Relaxed structures: R-3c GaF3(01-12) on Pnma Sr3SiO(010)

2 cells of GaF3(01-12) on 1 of Sr3SiO(010), with [2-201] along [100]; the film is strained by +4.2% and −3.4% in the plane and +0.7% along its normal. The learned potential PET-MAD placed the film on the substrate, for up to three pairs of terminations. DFT then relaxed up to 6 Å on each side of the interface, with the rest of the substrate held and the rest of the film rigid, and the same atoms of each slab alone.

The interface (72 F, 24 Ga, 10 O, 10 Si and 30 Sr atoms), relaxed in r2SCAN+rVV10:
146
Lattice="7.1072 0 0 0 7.1204 0 0 0 60.48" pbc="T T F"
O 3.628 3.911 6.742
Sr 5.492 5.003 6.941
Sr 2.027 5.37 6.994
Sr 3.47 2.804 8.782
Sr 7.014 0.597 9.053
Si 0.224 3.663 9.118
Si 3.832 6.901 9.086
Sr 5.518 5.107 11.21
Sr 1.991 5.497 11.197
O 0.019 0.048 11.525
O 3.568 3.507 11.592
Sr 5.12 1.578 11.869
Sr 1.601 1.992 11.874
Si 3.437 0.025 14.069
Si 6.99 3.535 14.069
Sr 3.598 3.958 14.069
Sr 0.044 6.723 14.069
Sr 5.154 1.602 16.293
Sr 1.6 1.958 16.293
O 0 0 16.583
O 3.554 3.56 16.583
Sr 5.507 5.162 16.873
Sr 1.954 5.519 16.873
Sr 7.063 0.398 19.097
Sr 3.509 3.163 19.097
Si 0.117 3.585 19.097
Si 3.671 7.096 19.097
Sr 5.507 5.162 21.321
Sr 1.954 5.519 21.321
O 0 0 21.611
O 3.554 3.56 21.611
Sr 5.154 1.602 21.901
Sr 1.6 1.958 21.901
Si 3.437 0.025 24.126
Si 6.99 3.535 24.126
Sr 3.598 3.958 24.126
Sr 0.044 6.723 24.126
O 3.548 3.571 26.433
Sr 5.233 1.74 26.507
Sr 1.796 1.816 26.555
O 7.066 7.086 26.737
Sr 1.821 5.301 26.896
Sr 5.322 5.193 26.974
Si 0.177 3.492 28.902
Si 3.534 7.102 28.862
Sr 6.971 0.307 29.26
Sr 2.6 5.03 31.301
Sr 3.042 1.467 31.517
Sr 6.171 4.313 31.64
O 4.091 3.48 32.247
F 4.916 6.43 32.238
F 1.317 3.078 32.268
Ga 0.548 0.027 33.221
F 2.762 6.292 33.382
F 0.472 4.987 33.518
F 6.258 2.748 33.599
F 3.978 1.335 33.715
Ga 4.373 3.185 34.064
Ga 4.446 6.653 34.139
Ga 0.909 3.267 34.202
F 1.366 1.469 34.323
F 6.173 0.136 34.44
F 5.025 4.913 34.472
F 2.649 3.766 34.598
F 4.721 2.621 35.806
F 1.133 6.205 35.821
F 3.837 6.981 35.837
F 0.248 3.513 35.876
F 2.417 2.492 37.136
F 0.171 1.196 37.169
F 3.753 4.694 37.154
F 5.928 6.061 37.166
Ga 0.633 6.489 37.529
Ga 4.189 2.918 37.629
Ga 4.162 6.475 37.643
Ga 0.638 2.936 37.654
F 4.621 1.136 38.077
F 5.954 3.373 38.065
F 1.067 4.696 38.077
F 2.401 6.933 38.065
F 0.941 2.358 39.389
F 3.628 3.241 39.388
F 4.494 5.918 39.389
F 0.074 6.801 39.388
F 3.513 0.907 40.708
F 5.719 2.263 40.691
F 7.067 4.467 40.708
F 2.165 5.824 40.691
Ga 0.387 2.679 41.164
Ga 3.935 2.681 41.168
Ga 0.381 6.241 41.168
Ga 3.941 6.239 41.164
F 0.82 0.888 41.632
F 2.153 3.125 41.62
F 4.373 4.448 41.632
F 5.707 6.685 41.62
F 4.247 2.11 42.944
F 6.934 2.993 42.943
F 0.693 5.671 42.944
F 3.38 6.553 42.943
F 1.918 2.015 44.246
F 5.471 5.576 44.246
F 6.819 0.659 44.263
F 3.266 4.219 44.263
Ga 0.134 2.433 44.723
Ga 3.693 2.431 44.719
Ga 0.14 5.991 44.719
Ga 3.687 5.993 44.723
F 4.126 0.64 45.187
F 5.459 2.877 45.175
F 0.572 4.2 45.187
F 1.906 6.437 45.175
F 0.446 1.863 46.499
F 3.133 2.745 46.498
F 4 5.423 46.499
F 6.686 6.306 46.498
F 3.018 0.411 47.818
F 5.224 1.768 47.801
F 6.572 3.971 47.818
F 1.67 5.328 47.801
Ga 7.005 2.182 48.236
Ga 3.451 5.742 48.236
Ga 3.448 2.177 48.314
Ga 7.002 5.737 48.314
F 0.319 0.404 48.731
F 1.66 2.624 48.733
F 3.873 3.964 48.731
F 5.214 6.184 48.733
F 6.407 2.56 49.97
F 2.853 6.121 49.97
F 3.744 1.673 50.13
F 0.19 5.233 50.13
F 1.468 1.481 51.393
F 5.022 5.041 51.393
F 6.43 0.197 51.452
F 2.876 3.757 51.452
Ga 6.813 1.974 51.663
Ga 3.259 5.534 51.663
Ga 3.264 1.922 52.006
Ga 6.818 5.482 52.006
F 3.736 0.061 52.3
F 0.183 3.622 52.3
F 5.124 2.277 52.35
F 1.57 5.837 52.35
F 2.714 2.233 53.632
F 6.267 5.793 53.632

The strained slab of R-3c GaF3(01-12) alone (72 F and 24 Ga atoms), relaxed in r2SCAN+rVV10:
96
Lattice="7.1072 0 0 0 7.1204 0 0 0 34.56" pbc="T T F"
F 1.364 3.311 6.611
F 4.911 6.884 6.611
F 3.897 1.926 7.942
F 6.063 3.28 7.884
F 0.337 5.486 7.948
F 2.505 6.836 7.883
Ga 4.367 0.069 8.24
Ga 0.818 3.629 8.239
Ga 0.818 0.018 8.57
Ga 4.377 3.578 8.571
F 6.164 0.517 8.832
F 1.21 1.795 8.784
F 2.615 4.075 8.832
F 4.766 5.356 8.791
F 3.882 0.322 10.112
F 0.328 3.881 10.11
F 4.774 2.987 10.266
F 1.219 6.551 10.265
F 0.194 1.584 11.507
F 2.417 2.923 11.508
F 3.749 5.146 11.511
F 5.97 6.483 11.507
Ga 0.625 3.37 11.922
Ga 4.179 6.931 11.923
Ga 4.179 3.363 12.001
Ga 0.625 6.923 12.001
F 2.401 0.25 12.414
F 4.621 1.573 12.426
F 5.955 3.81 12.414
F 1.068 5.133 12.426
F 0.075 0.118 13.737
F 0.941 2.796 13.738
F 3.628 3.678 13.737
F 4.495 6.356 13.738
F 5.719 2.701 15.04
F 2.166 6.261 15.04
F 3.514 1.344 15.057
F 7.067 4.904 15.057
Ga 0.387 3.116 15.513
Ga 3.935 3.118 15.517
Ga 0.382 6.678 15.517
Ga 3.941 6.676 15.513
F 5.707 0.002 15.969
F 0.82 1.325 15.981
F 2.154 3.562 15.969
F 4.374 4.886 15.981
F 4.248 2.548 17.293
F 6.934 3.43 17.292
F 0.694 6.108 17.293
F 3.381 6.991 17.292
F 6.82 1.096 18.612
F 1.918 2.453 18.595
F 3.266 4.656 18.612
F 5.472 6.013 18.595
Ga 0.134 2.87 19.072
Ga 3.694 2.868 19.068
Ga 0.14 6.428 19.068
Ga 3.688 6.43 19.072
F 4.127 1.078 19.536
F 5.46 3.314 19.524
F 0.573 4.638 19.536
F 1.906 6.874 19.524
F 0.447 2.3 20.848
F 3.133 3.183 20.847
F 4 5.86 20.848
F 6.687 6.743 20.847
F 5.224 2.205 22.15
F 1.671 5.765 22.15
F 3.019 0.848 22.167
F 6.573 4.409 22.167
Ga 7.006 2.619 22.585
Ga 3.452 6.179 22.585
Ga 3.449 2.614 22.663
Ga 7.002 6.174 22.663
F 0.32 0.841 23.08
F 1.66 3.061 23.082
F 3.873 4.402 23.08
F 5.214 6.621 23.082
F 6.407 2.998 24.319
F 2.853 6.558 24.319
F 3.745 2.11 24.479
F 0.191 5.67 24.479
F 1.469 1.918 25.742
F 5.023 5.479 25.742
F 6.43 0.634 25.801
F 2.877 4.194 25.801
Ga 6.813 2.412 26.012
Ga 3.26 5.972 26.012
Ga 3.264 2.359 26.355
Ga 6.818 5.92 26.355
F 3.737 0.499 26.649
F 0.183 4.059 26.649
F 5.124 2.714 26.7
F 1.571 6.274 26.7
F 2.714 2.67 27.981
F 6.268 6.23 27.981
